Relaxed point defects in Hf2Ni3Al5 (Fm-3m)

Each is one defect in a periodic cell, named by the atoms that it adds and removes. Nearby atoms may have rearranged, and its site needn't be the most stable one. Unless it was free, the lattice is the bulk crystal's, which may come from another functional.

One Hf vacancy (Al30Hf11Ni18), relaxed in r2SCAN:
59
Lattice="-6.0311 -6.0311 0 6.0311 -6.0311 0 0 0 12.0621" pbc="T T T"
Hf -0.047 -9.769 0
Al 2.996 -9.055 0
Al -4.051 -6.031 0
Ni 0.089 -6.031 0
Hf 3.649 -6.031 0
Al 2.996 -3.007 0
Hf -0.047 -2.293 0
Al -1.524 -7.509 1.441
Al -1.524 -4.553 1.441
Al 1.488 -7.572 1.479
Al 1.488 -4.491 1.479
Ni 3.943 -8.074 2.015
Ni -4.05 -4.049 1.968
Ni 3.943 -3.988 2.015
Ni 1.981 -1.982 1.968
Hf 5.985 -6.031 2.225
Al -0.037 -9.05 2.986
Al -3.031 -6.031 2.995
Al 2.971 -6.031 2.997
Al -0.037 -3.012 2.986
Hf -0.039 -6.031 3.463
Ni -2.125 -8.11 3.915
Ni -2.125 -3.952 3.915
Ni 2.014 -8.079 3.976
Ni 2.014 -3.983 3.976
Al 1.456 -10.577 4.462
Al 4.497 -7.526 4.482
Al 4.497 -4.537 4.482
Al 1.456 -1.486 4.462
Al 2.983 -9.063 6.031
Hf -0.028 -8.583 6.031
Hf -2.602 -6.031 6.031
Al -0.054 -6.031 6.031
Hf 2.498 -6.031 6.031
Ni 5.999 -6.031 6.031
Hf -0.028 -3.479 6.031
Al 2.983 -3 6.031
Al 1.456 -10.577 7.6
Al 4.497 -7.526 7.58
Al 4.497 -4.537 7.58
Al 1.456 -1.486 7.6
Ni -2.125 -8.11 8.147
Ni 2.014 -8.079 8.086
Ni -2.125 -3.952 8.147
Ni 2.014 -3.983 8.086
Hf -0.039 -6.031 8.599
Al -0.037 -9.05 9.076
Al -3.031 -6.031 9.067
Al 2.971 -6.031 9.065
Al -0.037 -3.012 9.076
Hf 5.985 -6.031 9.837
Ni 3.943 -8.074 10.048
Ni 3.943 -3.988 10.048
Ni -4.05 -4.049 10.095
Ni 1.981 -1.982 10.095
Al 1.488 -7.572 10.583
Al -1.524 -7.509 10.621
Al -1.524 -4.553 10.621
Al 1.488 -4.491 10.583

One Ni vacancy (Al30Hf12Ni17), relaxed in r2SCAN:
59
Lattice="-6.0311 -6.0311 0 6.0311 -6.0311 0 0 0 12.0621" pbc="T T T"
Hf 0 -9.533 0
Hf -3.502 -6.031 0
Ni 0 -6.031 0
Hf 3.502 -6.031 0
Al -3.016 -3.016 0
Al 3.016 -3.016 0
Hf 0 -2.529 0
Al 0 0 0
Al -1.519 -7.55 1.524
Al 1.519 -7.55 1.524
Al -1.519 -4.512 1.524
Al 1.519 -4.512 1.524
Ni -3.967 -3.967 2.071
Ni 3.967 -3.967 2.071
Ni -2.064 -2.064 2.071
Ni 2.064 -2.064 2.071
Hf 0 0 2.505
Al 0 -9.057 3.032
Al -3.026 -6.031 3.032
Al 3.026 -6.031 3.032
Al 0 -3.006 3.032
Hf 0 -6.031 3.497
Ni -2.076 -8.107 3.963
Ni 2.076 -8.107 3.963
Ni -2.076 -3.955 3.963
Ni 2.076 -3.955 3.963
Al -4.549 -4.549 4.553
Al 4.549 -4.549 4.553
Al -1.482 -1.482 4.553
Al 1.482 -1.482 4.553
Hf 0 -8.539 6.031
Hf -2.508 -6.031 6.031
Al 0 -6.031 6.031
Hf 2.508 -6.031 6.031
Hf 0 -3.523 6.031
Al -3.016 -3.016 6.031
Al 3.016 -3.016 6.031
Al -4.549 -4.549 7.509
Al 4.549 -4.549 7.509
Al -1.482 -1.482 7.509
Al 1.482 -1.482 7.509
Ni -2.076 -8.107 8.099
Ni 2.076 -8.107 8.099
Ni -2.076 -3.955 8.099
Ni 2.076 -3.955 8.099
Hf 0 -6.031 8.565
Al 0 -9.057 9.03
Al -3.026 -6.031 9.03
Al 3.026 -6.031 9.03
Al 0 -3.006 9.03
Hf 0 0 9.557
Ni -3.967 -3.967 9.992
Ni 3.967 -3.967 9.992
Ni -2.064 -2.064 9.992
Ni 2.064 -2.064 9.992
Al -1.519 -7.55 10.538
Al 1.519 -7.55 10.538
Al -1.519 -4.512 10.538
Al 1.519 -4.512 10.538

One Al vacancy (Al29Hf12Ni18), relaxed in r2SCAN:
59
Lattice="-6.0311 -6.0311 0 6.0311 -6.0311 0 0 0 12.0621" pbc="T T T"
Hf 0 -9.764 0
Hf -3.733 -6.031 0
Ni 0 -6.031 0
Hf 3.733 -6.031 0
Al -3.016 -3.016 0
Al 3.016 -3.016 0
Hf 0 -2.298 0
Al -1.514 -7.545 1.473
Al 1.514 -7.545 1.473
Al -1.514 -4.517 1.473
Al 1.514 -4.517 1.473
Ni -4.011 -4.011 2.004
Ni 4.011 -4.011 2.004
Ni -2.02 -2.02 2.004
Ni 2.02 -2.02 2.004
Hf 0 0 2.263
Al 0 -9.038 3
Al -3.007 -6.031 3
Al 3.007 -6.031 3
Al 0 -3.024 3
Hf 0 -6.031 3.481
Ni -2.069 -8.1 3.945
Ni 2.069 -8.1 3.945
Ni -2.069 -3.962 3.945
Ni 2.069 -3.962 3.945
Al -4.536 -4.536 4.482
Al 4.536 -4.536 4.482
Al -1.495 -1.495 4.482
Al 1.495 -1.495 4.482
Hf 0 -8.576 6.031
Hf -2.545 -6.031 6.031
Al 0 -6.031 6.031
Hf 2.545 -6.031 6.031
Hf 0 -3.486 6.031
Al -3.016 -3.016 6.031
Al 3.016 -3.016 6.031
Ni 0 0 6.031
Al -4.536 -4.536 7.58
Al 4.536 -4.536 7.58
Al -1.495 -1.495 7.58
Al 1.495 -1.495 7.58
Ni -2.069 -8.1 8.117
Ni 2.069 -8.1 8.117
Ni -2.069 -3.962 8.117
Ni 2.069 -3.962 8.117
Hf 0 -6.031 8.581
Al 0 -9.038 9.062
Al -3.007 -6.031 9.062
Al 3.007 -6.031 9.062
Al 0 -3.024 9.062
Hf 0 0 9.799
Ni -4.011 -4.011 10.058
Ni 4.011 -4.011 10.058
Ni -2.02 -2.02 10.058
Ni 2.02 -2.02 10.058
Al -1.514 -7.545 10.59
Al 1.514 -7.545 10.59
Al -1.514 -4.517 10.59
Al 1.514 -4.517 10.59
